Relaxed structures: Pnma CaZrO3(001) on Fd-3m Si(100)

2 cells of CaZrO3(001) on 6 of Si(100), with [010] along [011]; the film is strained by −0.1% and −4.0% in the plane and +1.4% along its normal. The learned potential PET-MAD placed the film on the substrate, for up to three pairs of terminations. DFT then relaxed up to 6 Å on each side of the interface, with the rest of the substrate held and the rest of the film rigid, and the same atoms of each slab alone.

The interface (28 Ca, 12 H, 84 O, 102 Si and 28 Zr atoms), relaxed in r2SCAN+rVV10:
254
Lattice="7.6806 0 0 0 11.5209 0 0 0 57.6" pbc="T T F"
H 1.923 1.66 7.192
H 5.763 1.66 7.192
H 1.923 5.5 7.192
H 5.763 5.5 7.192
H 1.923 9.34 7.192
H 5.763 9.34 7.192
H 1.915 3.691 8.342
H 5.755 3.691 8.342
H 1.915 7.531 8.342
H 5.755 7.531 8.342
H 1.915 11.371 8.342
H 5.755 11.371 8.342
Si 1.92 2.223 8.566
Si 5.76 2.223 8.566
Si 1.92 6.063 8.566
Si 5.76 6.063 8.566
Si 1.92 9.904 8.566
Si 5.76 9.904 8.566
Si 3.839 1.896 9.857
Si 7.679 1.896 9.857
Si 3.839 5.736 9.857
Si 7.679 5.736 9.857
Si 3.839 9.576 9.857
Si 7.679 9.576 9.857
Si 0 3.818 11.213
Si 3.841 3.818 11.213
Si 0 7.658 11.213
Si 3.841 7.658 11.213
Si 0 11.498 11.213
Si 3.841 11.498 11.213
Si 1.92 0.002 12.569
Si 5.76 0.002 12.569
Si 1.92 3.842 12.569
Si 5.76 3.842 12.569
Si 1.92 7.683 12.569
Si 5.76 7.683 12.569
Si 1.92 1.92 13.924
Si 5.76 1.92 13.924
Si 1.92 5.76 13.924
Si 5.76 5.76 13.924
Si 1.92 9.601 13.924
Si 5.76 9.601 13.924
Si 0 1.92 15.282
Si 3.84 1.92 15.282
Si 0 5.76 15.282
Si 3.84 5.76 15.282
Si 0 9.601 15.282
Si 3.84 9.601 15.282
Si 0 0 16.639
Si 3.84 0 16.639
Si 0 3.84 16.639
Si 3.84 3.84 16.639
Si 0 7.681 16.639
Si 3.84 7.681 16.639
Si 1.92 0 17.997
Si 5.76 0 17.997
Si 1.92 3.84 17.997
Si 5.76 3.84 17.997
Si 1.92 7.681 17.997
Si 5.76 7.681 17.997
Si 1.92 1.92 19.355
Si 5.76 1.92 19.355
Si 1.92 5.76 19.355
Si 5.76 5.76 19.355
Si 1.92 9.601 19.355
Si 5.76 9.601 19.355
Si 0 1.92 20.713
Si 3.84 1.92 20.713
Si 0 5.76 20.713
Si 3.84 5.76 20.713
Si 0 9.601 20.713
Si 3.84 9.601 20.713
Si 0 0 22.07
Si 3.84 0 22.07
Si 0 3.84 22.07
Si 3.84 3.84 22.07
Si 0 7.681 22.07
Si 3.84 7.681 22.07
Si 1.92 0 23.428
Si 5.76 0 23.428
Si 1.92 3.84 23.428
Si 5.76 3.84 23.428
Si 1.92 7.681 23.428
Si 5.76 7.681 23.428
Si 1.92 1.92 24.786
Si 5.76 1.92 24.786
Si 1.92 5.76 24.786
Si 5.76 5.76 24.786
Si 1.92 9.601 24.786
Si 5.76 9.601 24.786
Si 3.84 1.833 26.091
Si 0 1.984 26.087
Si 3.84 5.852 26.148
Si 3.84 9.514 26.149
Si 0 5.803 26.187
Si 0 9.584 26.235
Si 3.84 3.823 27.269
Si 0 0.118 27.438
Si 3.84 11.429 27.45
Si 0 3.847 27.497
Si 3.839 7.694 27.712
Si 7.68 7.655 27.714
Si 2.015 3.77 28.707
Si 5.665 3.771 28.707
Si 1.926 0.101 28.782
Si 5.753 0.101 28.782
Si 1.937 7.712 29.169
Si 5.741 7.712 29.169
Si 2.645 5.571 30.024
Si 5.032 5.571 30.024
Si 2.624 1.956 30.087
Si 5.056 1.956 30.087
Si 1.265 9.834 30.14
Si 6.414 9.835 30.14
O 2.103 4.974 31.588
O 5.573 4.975 31.588
O 1.933 10.27 31.677
O 5.746 10.272 31.676
Ca 0 3.402 31.94
O 7.68 1.034 31.988
O 7.679 7.131 32.088
Ca 3.839 3.477 32.509
Zr 1.896 0.771 32.555
Zr 5.783 0.772 32.556
Ca 3.842 9.329 32.623
Zr 1.824 6.649 32.757
Zr 5.854 6.649 32.758
Ca 7.679 9.621 32.868
O 3.838 7.055 33.04
O 3.839 1.01 33.164
O 1.562 2.626 33.68
O 6.116 2.627 33.68
O 1.58 8.377 33.903
O 6.093 8.38 33.901
O 1.45 11.281 34.329
O 6.227 11.282 34.33
O 1.529 5.644 34.432
O 6.149 5.646 34.433
O 3.839 4.116 34.737
O 3.838 9.915 34.806
Ca 7.68 1.227 35.352
Zr 1.911 3.795 35.395
Zr 5.766 3.796 35.397
Ca 3.84 0.691 35.463
Ca 3.839 6.421 35.523
Ca 0 7.046 35.474
Zr 1.939 9.604 35.509
Zr 5.738 9.604 35.511
O 7.679 3.555 36.074
O 7.678 9.334 36.132
O 2.364 2.111 36.565
O 5.314 2.112 36.565
O 2.392 7.887 36.628
O 5.286 7.888 36.628
O 2.361 4.989 37.158
O 5.309 4.994 37.155
O 2.361 10.75 37.158
O 5.309 10.754 37.155
O 0.001 0.68 37.626
O 0.001 6.44 37.626
Ca 3.836 3.54 38.22
Ca 3.836 9.301 38.22
Zr 1.92 0.952 38.286
Zr 5.76 0.952 38.285
Zr 1.92 6.712 38.286
Zr 5.76 6.712 38.285
Ca 0.005 4.124 38.35
Ca 0.005 9.885 38.35
O 3.839 1.222 38.943
O 3.839 6.982 38.943
O 1.474 2.673 39.414
O 6.206 2.674 39.413
O 1.474 8.433 39.414
O 6.206 8.434 39.413
O 1.477 5.555 39.983
O 6.206 5.554 39.982
O 1.477 11.315 39.983
O 6.206 11.314 39.982
O 3.838 4.1 40.452
O 3.838 9.861 40.452
Ca 0.005 1.245 41.046
Ca 0.005 7.005 41.046
Zr 1.919 3.833 41.11
Zr 5.759 3.833 41.109
Zr 1.919 9.593 41.11
Zr 5.759 9.593 41.109
Ca 3.836 0.661 41.175
Ca 3.836 6.422 41.175
O 0 3.564 41.768
O 0 9.324 41.768
O 2.361 2.109 42.238
O 5.312 2.112 42.239
O 2.361 7.87 42.238
O 5.312 7.873 42.239
O 2.361 4.989 42.806
O 5.309 4.994 42.804
O 2.361 10.75 42.806
O 5.309 10.754 42.804
O 0.001 0.68 43.275
O 0.001 6.44 43.275
Zr 1.92 0.952 43.934
Zr 5.76 0.952 43.934
Ca 3.836 3.54 43.868
Zr 1.92 6.712 43.934
Zr 5.76 6.712 43.934
Ca 3.836 9.301 43.868
Ca 0.005 4.124 43.999
Ca 0.005 9.885 43.999
O 3.839 1.222 44.591
O 3.839 6.982 44.591
O 1.474 2.673 45.062
O 6.206 2.674 45.061
O 1.474 8.433 45.062
O 6.206 8.434 45.061
O 1.447 5.528 45.602
O 6.232 5.529 45.601
O 1.447 11.289 45.602
O 6.232 11.29 45.601
O 3.84 4.085 46.12
O 3.84 9.845 46.12
Ca 0 1.274 46.63
Ca 0 7.034 46.63
Ca 3.84 0.638 46.789
Zr 1.915 3.876 46.791
Zr 5.767 3.876 46.789
Ca 3.84 6.398 46.789
Zr 1.915 9.637 46.791
Zr 5.767 9.637 46.789
O 0 3.508 47.465
O 0 9.269 47.465
O 2.271 2.002 47.76
O 5.407 2.003 47.759
O 2.271 7.763 47.76
O 5.407 7.763 47.759
O 2.263 5.078 48.408
O 5.418 5.08 48.407
O 2.263 10.839 48.408
O 5.418 10.84 48.407
Zr 1.996 1.244 49.576
Zr 5.688 1.245 49.574
Zr 1.996 7.005 49.576
Zr 5.688 7.006 49.574
O 0.002 0.656 49.731
Ca 0.001 4.098 49.671
O 0.002 6.416 49.731
Ca 0.001 9.858 49.671
Ca 3.843 4.145 49.891
Ca 3.843 9.906 49.891
O 3.842 0.673 50.307
O 3.842 6.434 50.307
O 1.879 2.998 50.398
O 5.81 2.996 50.399
O 1.879 8.758 50.398
O 5.81 8.757 50.399

The strained slab of Pnma CaZrO3(001) alone (28 Ca, 84 O and 28 Zr atoms), relaxed in r2SCAN+rVV10:
140
Lattice="7.6806 0 0 0 11.5209 0 0 0 32" pbc="T T F"
O 1.96 4.643 6.711
O 5.714 4.643 6.71
O 1.959 10.403 6.711
O 5.714 10.404 6.71
O 7.677 1.208 6.802
O 7.677 6.968 6.802
Ca 7.677 3.494 7.222
Ca 7.677 9.254 7.222
O 3.837 1.211 7.393
Ca 3.837 3.538 7.443
O 3.837 6.973 7.391
Ca 3.837 9.299 7.443
Zr 1.841 0.636 7.532
Zr 5.834 0.636 7.531
Zr 1.841 6.396 7.531
Zr 5.833 6.396 7.531
O 1.584 2.555 8.701
O 6.088 2.556 8.701
O 1.584 8.316 8.701
O 6.089 8.316 8.701
O 1.553 5.633 9.344
O 6.123 5.633 9.342
O 1.553 11.394 9.344
O 6.124 11.393 9.342
O 3.837 4.143 9.642
O 3.837 9.904 9.641
Ca 7.678 1.253 10.313
Zr 1.922 3.774 10.321
Zr 5.752 3.774 10.322
Ca 7.678 7.014 10.313
Zr 1.922 9.534 10.321
Zr 5.752 9.535 10.322
Ca 3.838 0.614 10.474
Ca 3.838 6.373 10.475
O 7.677 3.563 10.982
O 7.677 9.323 10.982
O 2.388 2.11 11.5
O 5.287 2.11 11.501
O 2.389 7.87 11.5
O 5.287 7.871 11.501
O 2.36 4.964 12.048
O 5.307 4.969 12.046
O 2.36 10.725 12.048
O 5.307 10.729 12.046
O 0 0.655 12.517
O 0 6.415 12.517
Ca 3.835 3.515 13.11
Ca 3.835 9.276 13.11
Zr 1.919 0.927 13.176
Zr 5.759 0.927 13.175
Ca 0.004 4.099 13.241
Zr 1.919 6.687 13.176
Zr 5.759 6.687 13.175
Ca 0.004 9.86 13.241
O 3.837 1.197 13.833
O 3.837 6.957 13.833
O 1.473 2.648 14.304
O 6.205 2.649 14.303
O 1.473 8.408 14.304
O 6.205 8.409 14.303
O 1.476 5.53 14.873
O 6.205 5.529 14.872
O 1.476 11.29 14.873
O 6.205 11.289 14.872
O 3.837 4.075 15.342
O 3.837 9.836 15.342
Ca 0.004 1.22 15.936
Ca 0.004 6.98 15.936
Zr 1.918 3.808 16
Zr 5.758 3.808 15.999
Zr 1.918 9.568 16
Zr 5.758 9.568 15.999
Ca 3.835 0.636 16.065
Ca 3.835 6.397 16.065
O 7.679 3.539 16.658
O 7.679 9.299 16.658
O 2.36 2.084 17.128
O 5.311 2.088 17.129
O 2.36 7.845 17.128
O 5.311 7.848 17.129
O 2.36 4.964 17.697
O 5.307 4.969 17.694
O 2.36 10.725 17.697
O 5.307 10.729 17.694
O 0 0.655 18.165
O 0 6.415 18.165
Zr 1.919 0.927 18.825
Zr 5.759 0.927 18.824
Ca 3.835 3.515 18.759
Zr 1.919 6.687 18.825
Zr 5.759 6.687 18.824
Ca 3.835 9.276 18.759
Ca 0.004 4.099 18.889
Ca 0.004 9.86 18.889
O 3.837 1.197 19.482
O 3.837 6.957 19.482
O 1.473 2.648 19.953
O 6.205 2.649 19.952
O 1.473 8.408 19.953
O 6.205 8.409 19.952
O 1.446 5.503 20.492
O 6.231 5.504 20.491
O 1.446 11.264 20.492
O 6.231 11.265 20.491
O 3.839 4.06 21.011
O 3.839 9.82 21.011
Ca 7.679 1.249 21.52
Ca 7.679 7.009 21.52
Ca 3.838 0.613 21.68
Zr 1.914 3.851 21.682
Zr 5.765 3.851 21.679
Ca 3.838 6.374 21.68
Zr 1.914 9.612 21.682
Zr 5.765 9.612 21.679
O 7.679 3.483 22.355
O 7.679 9.244 22.355
O 5.406 1.978 22.65
O 5.406 7.739 22.65
O 2.27 1.977 22.651
O 2.27 7.738 22.651
O 2.262 5.054 23.298
O 5.417 5.055 23.297
O 2.262 10.814 23.298
O 5.417 10.816 23.297
Zr 1.994 1.22 24.466
Zr 5.686 1.22 24.464
Zr 1.994 6.98 24.466
Zr 5.686 6.981 24.464
O 0 0.631 24.621
Ca 0 4.073 24.561
O 0 6.391 24.621
Ca 0 9.834 24.561
Ca 3.842 4.12 24.781
Ca 3.842 9.881 24.781
O 3.84 0.648 25.198
O 3.84 6.409 25.198
O 1.877 2.973 25.288
O 5.808 2.971 25.289
O 1.877 8.734 25.288
O 5.808 8.732 25.289
